Relaxed structures: TaMn3

One point defect at a time was put into TaMn3: Mn vacancy (site 2 of 5); Ta-on-Mn antisite (site 3 of 5); Ta vacancy (next to 12 Mn and 4 Ta). The perfect cell has 36 atoms. Its lattice was held, and the atoms relaxed.

TaMn3 (P3m1), spin-polarized, not the ground state, relaxed in r2SCAN (doubtful):
{"group": "P3m1", "cell": {"a": 4.886, "c": 7.777}, "sites": [["Mn", "1b", "1/3", "2/3", 0.8815], ["Mn", "1c", "2/3", "1/3", 0.4405], ["Mn", "1c", "2/3", "1/3", 0.9426], ["Mn", "3d", 0.0071, 0.5035, 0.1912], ["Mn", "3d", 0.3289, 0.1644, 0.6932], ["Ta", "1a", 0, 0, 0.0014], ["Ta", "1a", 0, 0, 0.3796], ["Ta", "1b", "1/3", "2/3", 0.5142]]}

A neutral Mn vacancy (site 2 of 5) in TaMn3 (P3m1), 36-atom cell, spin-polarized, not the ground state, relaxed in r2SCAN (doubtful):
{"group": "P31m", "cell": {"a": 8.464, "c": 7.777}, "sites": [["Mn", "1a", 0, 0, 0.0566], ["Mn", "2b", "1/3", "2/3", 0.0561], ["Mn", "2b", "1/3", "2/3", 0.5602], ["Mn", "3c", 0, 0.1681, 0.3229], ["Mn", "3c", 0, 0.6698, 0.1188], ["Mn", "3c", 0, 0.8286, 0.7954], ["Mn", "6d", 0.1614, 0.6663, 0.8086], ["Mn", "6d", 0.164, 0.496, 0.3054], ["Ta", "3c", 0, 0.3357, 0.0022], ["Ta", "3c", 0, 0.3363, 0.6192], ["Ta", "3c", 0, 0.6622, 0.4849]]}

A neutral Mn vacancy (site 2 of 5) in TaMn3 (P3m1), 36-atom cell, spin-polarized, not the ground state, relaxed in PBEsol:
{"group": "P31m", "cell": {"a": 8.133, "c": 7.73}, "sites": [["Mn", "1a", 0, 0, 0.0595], ["Mn", "2b", "1/3", "2/3", 0.058], ["Mn", "2b", "1/3", "2/3", 0.5579], ["Mn", "3c", 0, 0.1668, 0.3105], ["Mn", "3c", 0, 0.6679, 0.117], ["Mn", "3c", 0, 0.8334, 0.806], ["Mn", "6d", 0.1585, 0.6646, 0.8082], ["Mn", "6d", 0.1603, 0.4946, 0.3051], ["Ta", "3c", 0, 0.3311, 0.624], ["Ta", "3c", 0, 0.3329, 0.0028], ["Ta", "3c", 0, 0.6678, 0.4838]]}

A neutral Ta-on-Mn antisite (site 3 of 5) in TaMn3 (P3m1), 36-atom cell, spin-polarized, not the ground state, relaxed in r2SCAN (doubtful):
{"group": "P31m", "cell": {"a": 8.464, "c": 7.777}, "sites": [["Mn", "1a", 0, 0, 0.5586], ["Mn", "2b", "1/3", "2/3", 0.0581], ["Mn", "2b", "1/3", "2/3", 0.5594], ["Mn", "3c", 0, 0.174, 0.3169], ["Mn", "3c", 0, 0.6664, 0.1189], ["Mn", "3c", 0, 0.8255, 0.8004], ["Mn", "6d", 0.1628, 0.6665, 0.8099], ["Mn", "6d", 0.1645, 0.4982, 0.3055], ["Ta", "1a", 0, 0, 0.0596], ["Ta", "3c", 0, 0.3393, 0.9975], ["Ta", "3c", 0, 0.3395, 0.6198], ["Ta", "3c", 0, 0.6633, 0.4853]]}

A neutral Ta-on-Mn antisite (site 3 of 5) in TaMn3 (P3m1), 36-atom cell, spin-polarized, not the ground state, relaxed in PBEsol (doubtful):
{"group": "P31m", "cell": {"a": 8.133, "c": 7.73}, "sites": [["Mn", "1a", 0, 0, 0.5581], ["Mn", "2b", "1/3", "2/3", 0.0568], ["Mn", "2b", "1/3", "2/3", 0.5568], ["Mn", "3c", 0, 0.1792, 0.3167], ["Mn", "3c", 0, 0.6643, 0.1245], ["Mn", "3c", 0, 0.8217, 0.8024], ["Mn", "6d", 0.162, 0.6681, 0.8093], ["Mn", "6d", 0.1621, 0.4974, 0.3028], ["Ta", "1a", 0, 0, 0.0611], ["Ta", "3c", 0, 0.3344, 0.6194], ["Ta", "3c", 0, 0.3432, 0.9975], ["Ta", "3c", 0, 0.6645, 0.4869]]}

A neutral Ta vacancy (next to 12 Mn and 4 Ta) in TaMn3 (P3m1), 36-atom cell, spin-polarized, not the ground state, relaxed in r2SCAN (doubtful):
{"group": "P31m", "cell": {"a": 8.464, "c": 7.777}, "sites": [["Mn", "3c", 0, 0.3326, 0.1197], ["Mn", "3c", 0, 0.4938, 0.8089], ["Mn", "3c", 0, 0.6647, 0.0576], ["Mn", "3c", 0, 0.6686, 0.5606], ["Mn", "3c", 0, 0.8387, 0.3063], ["Mn", "6d", 0.1628, 0.3357, 0.8077], ["Mn", "6d", 0.1698, 0.6657, 0.3073], ["Ta", "1a", 0, 0, 0.9899], ["Ta", "2b", "1/3", "2/3", 0.0019], ["Ta", "2b", "1/3", "2/3", 0.619], ["Ta", "3c", 0, 0.3327, 0.4861]]}

A neutral Ta vacancy (next to 12 Mn and 4 Ta) in TaMn3 (P3m1), 36-atom cell, spin-polarized, not the ground state, relaxed in PBEsol:
{"group": "P31m", "cell": {"a": 8.133, "c": 7.73}, "sites": [["Mn", "3c", 0, 0.3328, 0.124], ["Mn", "3c", 0, 0.4942, 0.8112], ["Mn", "3c", 0, 0.6609, 0.5575], ["Mn", "3c", 0, 0.6649, 0.0582], ["Mn", "3c", 0, 0.8407, 0.2982], ["Mn", "6d", 0.1593, 0.3309, 0.8073], ["Mn", "6d", 0.1705, 0.6632, 0.3061], ["Ta", "1a", 0, 0, 0.9836], ["Ta", "2b", "1/3", "2/3", 0.001], ["Ta", "2b", "1/3", "2/3", 0.6204], ["Ta", "3c", 0, 0.312, 0.4951]]}
